Relaxed crystal structures

La4Sn5Ge2 (P2/m), relaxed in r2SCAN:
{"group": "P2/m", "cell": {"a": 7.708, "b": 4.544, "c": 8.98, "beta": 93.55}, "sites": [["La", "2m", 0.2636, 0, 0.6024], ["La", "2m", 0.2786, 0, 0.138], ["Sn", "1b", 0, 0.5, 0], ["Sn", "2n", 0.0499, 0.5, 0.3422], ["Sn", "2n", 0.3655, 0.5, 0.8703], ["Ge", "2n", 0.4124, 0.5, 0.3757]]}

Sn3GeAs4 (Pm-3m), relaxed in r2SCAN:
{"group": "Pm-3m", "cell": {"a": 5.668}, "sites": [["Ge", "1a", 0, 0, 0], ["Sn", "3c", 0, 0.5, 0.5], ["As", "1b", 0.5, 0.5, 0.5], ["As", "3d", 0.5, 0, 0]]}

LaSn3As4 (R-3m), relaxed in r2SCAN:
{"group": "R-3m", "cell": {"a": 4.169, "c": 40.604}, "sites": [["La", "3a", 0, 0, 0], ["Sn", "3b", 0, 0, 0.5], ["Sn", "6c", 0, 0, 0.2479], ["As", "6c", 0, 0, 0.1289], ["As", "6c", 0, 0, 0.3793]]}

LaGe5 (Immm), relaxed in r2SCAN:
{"group": "Immm", "cell": {"a": 3.977, "b": 6.33, "c": 10.105}, "sites": [["La", "2a", 0, 0, 0], ["Ge", "2d", 0.5, 0, 0.5], ["Ge", "8l", 0, 0.1977, 0.3262]]}

LaGe5 (Immm), relaxed in PBEsol:
{"group": "Immm", "cell": {"a": 3.985, "b": 6.278, "c": 9.817}, "sites": [["La", "2a", 0, 0, 0], ["Ge", "2d", 0.5, 0, 0.5], ["Ge", "8l", 0, 0.2016, 0.33]]}

Ir2SnGe (Pmmn), relaxed in r2SCAN:
{"group": "Pmmn", "origin": 2, "cell": {"a": 3.838, "b": 5.646, "c": 6.481}, "sites": [["Ir", "4e", 0.25, 0.5011, 0.2116], ["Sn", "2a", 0.25, 0.25, 0.5755], ["Ge", "2b", 0.25, 0.75, 0.8949]]}

Ga2SnGe5 (P-42m), relaxed in r2SCAN:
{"group": "P-42m", "cell": {"a": 5.8, "c": 5.813}, "sites": [["Sn", "1a", 0, 0, 0], ["Ge", "1d", 0.5, 0.5, 0], ["Ga", "2f", 0.5, 0, 0.5], ["Ge", "4n", 0.263, 0.263, 0.2604]]}

Li6SnGe (P4/mmm), relaxed in PBEsol:
{"group": "P4/mmm", "cell": {"a": 4.457, "c": 6.394}, "sites": [["Ge", "1a", 0, 0, 0], ["Sn", "1d", 0.5, 0.5, 0.5], ["Li", "1c", 0.5, 0.5, 0], ["Li", "1b", 0, 0, 0.5], ["Li", "4i", 0, 0.5, 0.2315]]}

Au2SnGe (Pmmn), relaxed in r2SCAN:
{"group": "Pmmn", "origin": 2, "cell": {"a": 4.182, "b": 5.589, "c": 7.29}, "sites": [["Au", "4e", 0.25, 0.4983, 0.2314], ["Sn", "2a", 0.25, 0.25, 0.5811], ["Ge", "2b", 0.25, 0.75, 0.9171]]}

BaSnGe (P3m1), relaxed in r2SCAN:
{"group": "P3m1", "cell": {"a": 4.463, "c": 5.569}, "sites": [["Ba", "1a", 0, 0, 0], ["Ge", "1b", "1/3", "2/3", 0.3652], ["Sn", "1c", "2/3", "1/3", 0.5591]]}

NaLaSn6 (Fm-3m), relaxed in r2SCAN:
{"group": "Fm-3m", "cell": {"a": 9.539}, "sites": [["La", "4a", 0, 0, 0], ["Na", "4b", 0.5, 0.5, 0.5], ["Sn", "24d", 0, 0.25, 0.25]]}

CaLaSn6 (Fm-3m), relaxed in r2SCAN:
{"group": "Fm-3m", "cell": {"a": 9.559}, "sites": [["La", "4a", 0, 0, 0], ["Ca", "4b", 0.5, 0.5, 0.5], ["Sn", "24d", 0, 0.25, 0.25]]}

Li5SnGe (R3m), relaxed in PBEsol:
{"group": "R3m", "cell": {"a": 4.541, "c": 18.875}, "sites": [["Sn", "3a", 0, 0, 0.0714], ["Ge", "3a", 0, 0, 0.9278], ["Li", "3a", 0, 0, 0.2163], ["Li", "3a", 0, 0, 0.3522], ["Li", "3a", 0, 0, 0.5006], ["Li", "3a", 0, 0, 0.6439], ["Li", "3a", 0, 0, 0.7915]]}

Li6SnGe (P4/mmm), relaxed in r2SCAN:
{"group": "P4/mmm", "cell": {"a": 4.479, "c": 6.52}, "sites": [["Ge", "1a", 0, 0, 0], ["Sn", "1d", 0.5, 0.5, 0.5], ["Li", "1c", 0.5, 0.5, 0], ["Li", "1b", 0, 0, 0.5], ["Li", "4i", 0, 0.5, 0.2298]]}
